Relaxed crystal structures

HfSnO4 (Pnc2), relaxed in r2SCAN+rVV10:
{"group": "Pnc2", "cell": {"a": 5.204, "b": 4.855, "c": 5.683}, "sites": [["Hf", "2a", 0, 0, 0.175], ["Sn", "2b", 0.5, 0, 0.8178], ["O", "4c", 0.1734, 0.28, 0.3817], ["O", "4c", 0.3251, 0.7336, 0.5906]]}

HfSnO4 (P21212), relaxed in r2SCAN+rVV10:
{"group": "P2_12_12", "cell": {"a": 5.183, "b": 4.855, "c": 5.697}, "sites": [["Hf", "2a", 0, 0, 0.9342], ["Sn", "2b", 0, 0.5, 0.4273], ["O", "4c", 0.1736, 0.278, 0.1484], ["O", "4c", 0.3247, 0.7331, 0.3517]]}

HfSn2O6 (Pbcn), relaxed in r2SCAN+rVV10:
{"group": "Pbcn", "cell": {"a": 14.362, "b": 5.719, "c": 5.223}, "sites": [["Hf", "4c", 0, 0.1741, 0.25], ["Sn", "8d", 0.1679, 0.6669, 0.2596], ["O", "8d", 0.076, 0.1084, 0.9211], ["O", "8d", 0.0918, 0.3934, 0.4303], ["O", "8d", 0.2445, 0.3948, 0.0866]]}

Hf3Sn5O16 (C2), relaxed in r2SCAN+rVV10:
{"group": "C2", "cell": {"a": 10.43, "b": 11.424, "c": 4.808, "beta": 88.99}, "sites": [["Sn", "2a", 0, 0.086, 0], ["Hf", "2a", 0, 0.5911, 0], ["Hf", "4c", 0.2481, 0.4135, 0.0002], ["Sn", "2b", 0, 0.3356, 0.5], ["Sn", "2b", 0, 0.8365, 0.5], ["Sn", "4c", 0.2489, 0.1672, 0.4972], ["O", "4c", 0.3348, 0.0551, 0.2286], ["O", "4c", 0.3344, 0.556, 0.2271], ["O", "4c", 0.0848, 0.9495, 0.2287], ["O", "4c", 0.0842, 0.4493, 0.229], ["O", "4c", 0.0872, 0.2001, 0.2641], ["O", "4c", 0.0887, 0.6995, 0.2731], ["O", "4c", 0.3364, 0.8062, 0.2798], ["O", "4c", 0.3384, 0.3045, 0.2699]]}

SnSiO4 (I41/amd), relaxed in r2SCAN+rVV10:
{"group": "I4_1/amd", "origin": 2, "cell": {"a": 6.452, "c": 6.06}, "sites": [["Sn", "4a", 0, 0.75, 0.125], ["Si", "4b", 0, 0.25, 0.375], ["O", "16h", 0, 0.0633, 0.1945]]}

Hf5Sn7O24 (P1), relaxed in r2SCAN+rVV10:
{"group": "P1", "cell": {"a": 7.031, "b": 7.739, "c": 9.164, "alpha": 85.97, "beta": 93.62, "gamma": 60.55}, "sites": [["Sn", "1a", 0.8583, 0.0333, 0.1417], ["Hf", "1a", 0.5204, 0.7055, 0.4786], ["Hf", "1a", 0.1881, 0.3719, 0.8105], ["Hf", "1a", 0.4714, 0.3048, 0.5278], ["Hf", "1a", 0.1415, 0.9692, 0.8588], ["Hf", "1a", 0.8036, 0.6372, 0.1945], ["Sn", "1a", 0.0223, 0.2016, 0.4732], ["Sn", "1a", 0.6917, 0.8655, 0.809], ["Sn", "1a", 0.3586, 0.5323, 0.143], ["Sn", "1a", 0.9673, 0.8106, 0.5274], ["Sn", "1a", 0.3028, 0.1432, 0.1963], ["Sn", "1a", 0.6391, 0.4722, 0.8647], ["O", "1a", 0.8061, 0.6934, 0.4206], ["O", "1a", 0.4744, 0.3597, 0.7542], ["O", "1a", 0.1399, 0.0283, 0.0863], ["O", "1a", 0.1861, 0.3147, 0.585], ["O", "1a", 0.5182, 0.6512, 0.2514], ["O", "1a", 0.8535, 0.9828, 0.9179], ["O", "1a", 0.6155, 0.9594, 0.1562], ["O", "1a", 0.2808, 0.6253, 0.4899], ["O", "1a", 0.9498, 0.2897, 0.8218], ["O", "1a", 0.3791, 0.0502, 0.8499], ["O", "1a", 0.7109, 0.3856, 0.5156], ["O", "1a", 0.0449, 0.7187, 0.1832], ["O", "1a", 0.8993, 0.0389, 0.3638], ["O", "1a", 0.5708, 0.7006, 0.7013], ["O", "1a", 0.2396, 0.3682, 0.0328], ["O", "1a", 0.0858, 0.976, 0.6364], ["O", "1a", 0.4176, 0.3105, 0.3064], ["O", "1a", 0.7576, 0.6395, 0.972], ["O", "1a", 0.664, 0.3313, 0.0717], ["O", "1a", 0.3244, 1.0001, 0.4007], ["O", "1a", 0.9934, 0.6676, 0.734], ["O", "1a", 0.3378, 0.674, 0.9385], ["O", "1a", 0.6666, 0.0089, 0.604], ["O", "1a", 0.0026, 0.345, 0.2708]]}

Hf5Sn7O24 (Pmmm), relaxed in r2SCAN+rVV10:
{"group": "Pmmm", "cell": {"a": 20.384, "b": 6.751, "c": 3.198}, "sites": [["Sn", "1a", 0, 0, 0], ["Hf", "2i", 0.3327, 0, 0], ["Hf", "2k", 0.1665, 0.5, 0], ["Hf", "1f", 0.5, 0.5, 0], ["Sn", "2j", 0.1653, 0, 0.5], ["Sn", "1d", 0.5, 0, 0.5], ["Sn", "1g", 0, 0.5, 0.5], ["Sn", "2l", 0.3332, 0.5, 0.5], ["O", "2i", 0.1009, 0, 0], ["O", "2i", 0.2301, 0, 0], ["O", "2i", 0.4351, 0, 0], ["O", "2k", 0.0644, 0.5, 0], ["O", "2k", 0.2686, 0.5, 0], ["O", "2k", 0.3979, 0.5, 0], ["O", "2n", 0, 0.1944, 0.5], ["O", "4z", 0.3328, 0.1958, 0.5], ["O", "4z", 0.1664, 0.3041, 0.5], ["O", "2p", 0.5, 0.3041, 0.5]]}

Hf5Sn7O24 (P2), relaxed in r2SCAN+rVV10:
{"group": "P2", "cell": {"a": 14.423, "b": 5.715, "c": 5.216, "beta": 90.57}, "sites": [["Sn", "1a", 0, 0.172, 0], ["Hf", "1b", 0, 0.8199, 0.5], ["Hf", "2e", 0.1689, 0.6757, 0.0017], ["Hf", "2e", 0.1683, 0.3215, 0.5016], ["Sn", "2e", 0.336, 0.1665, -0.0054], ["Sn", "2e", 0.336, 0.8312, 0.4946], ["Sn", "1c", 0.5, 0.6654, 0], ["Sn", "1d", 0.5, 0.3321, 0.5], ["O", "2e", 0.0757, 0.1091, 0.6755], ["O", "2e", 0.0768, 0.8973, 0.1751], ["O", "2e", 0.0903, 0.3973, 0.1729], ["O", "2e", 0.0937, 0.6072, 0.6715], ["O", "2e", 0.2445, 0.3907, 0.8324], ["O", "2e", 0.2443, 0.6064, 0.3319], ["O", "2e", 0.2597, 0.1043, 0.3206], ["O", "2e", 0.2597, 0.8937, 0.8201], ["O", "2e", 0.4117, 0.1052, 0.6683], ["O", "2e", 0.4115, 0.8922, 0.1682], ["O", "2e", 0.4239, 0.3937, 0.1704], ["O", "2e", 0.4239, 0.604, 0.6704]]}
